Relaxed structures from a DFT study of a free-standing (101) film of 5 cation layers cut from tetragonal (P42/nmc) ZrO2; indexed on a 3.6 × 3.6 × 5.2 Å cell, with 1 × (O replaced by 2 Cl) on each face per 45 Å² cell

They can include metastable forms, forms that only their symmetry keeps from distorting, and reference structures, such as a clean host or a free molecule. Many lattices were held, and may come from another functional. Learned potentials proposed many of the starting structures, and made any amorphous part.

A film (4 Cl, 38 O and 20 Zr atoms), relaxed in r2SCAN+rVV10:
62
Lattice="7.1895 0 0 3.5947 6.3247 0 0 0 31.1" pbc="T T F"
Cl 1.286 1.826 6.991
Cl 3.914 0.11 7.963
O 7.078 0.191 9.039
O 5.387 3.602 9.069
O 9.056 3.747 9.129
Zr 1.708 1.497 9.342
Zr 3.647 4.588 9.609
Zr 5.468 1.449 9.786
Zr 7.208 4.491 9.781
O 3.527 2.088 10.238
O 7.283 2.38 10.286
O 5.62 5.93 10.393
O 8.689 5.893 10.603
O 3.638 4.457 11.618
O 7.089 4.386 11.816
O 5.436 1.735 11.93
O 1.786 1.61 12.153
Zr 5.417 5.744 12.511
Zr 3.585 2.532 12.558
Zr 8.973 5.696 12.623
Zr 7.233 2.503 12.666
O 7.157 0.216 13.17
O 3.628 0.26 13.192
O 9.019 3.818 13.449
O 5.296 3.836 13.491
O 3.559 2.365 14.65
O 7.194 2.376 14.694
O 5.385 5.973 14.938
O 8.982 5.95 14.98
Zr 3.574 0.504 15.542
Zr 5.368 3.685 15.521
Zr 7.195 0.466 15.581
Zr 8.988 3.647 15.559
O 7.175 4.526 16.121
O 3.583 4.504 16.162
O 5.369 1.776 16.407
O 1.814 1.786 16.451
O 7.266 0.315 17.61
O 3.544 0.334 17.652
O 5.407 3.936 17.931
O 8.936 3.892 17.908
Zr 5.331 1.649 18.435
Zr 1.79 1.62 18.543
Zr 7.186 4.78 18.478
Zr 3.553 4.733 18.591
O 3.588 2.542 18.949
O 7.127 2.417 19.171
O 9.068 6.09 19.284
O 5.33 6.02 19.483
O 7.47 4.584 20.497
O 3.349 4.547 20.708
O 5.28 1.771 20.815
O 1.846 2.064 20.862
Zr 7.095 2.703 21.315
Zr 8.949 5.986 21.32
Zr 5.32 5.888 21.492
Zr 3.667 2.654 21.758
O 3.507 0.405 21.971
O 7.175 0.55 22.033
O 5.486 3.961 22.062
Cl 8.65 4.043 23.138
Cl 4.089 2.325 24.109
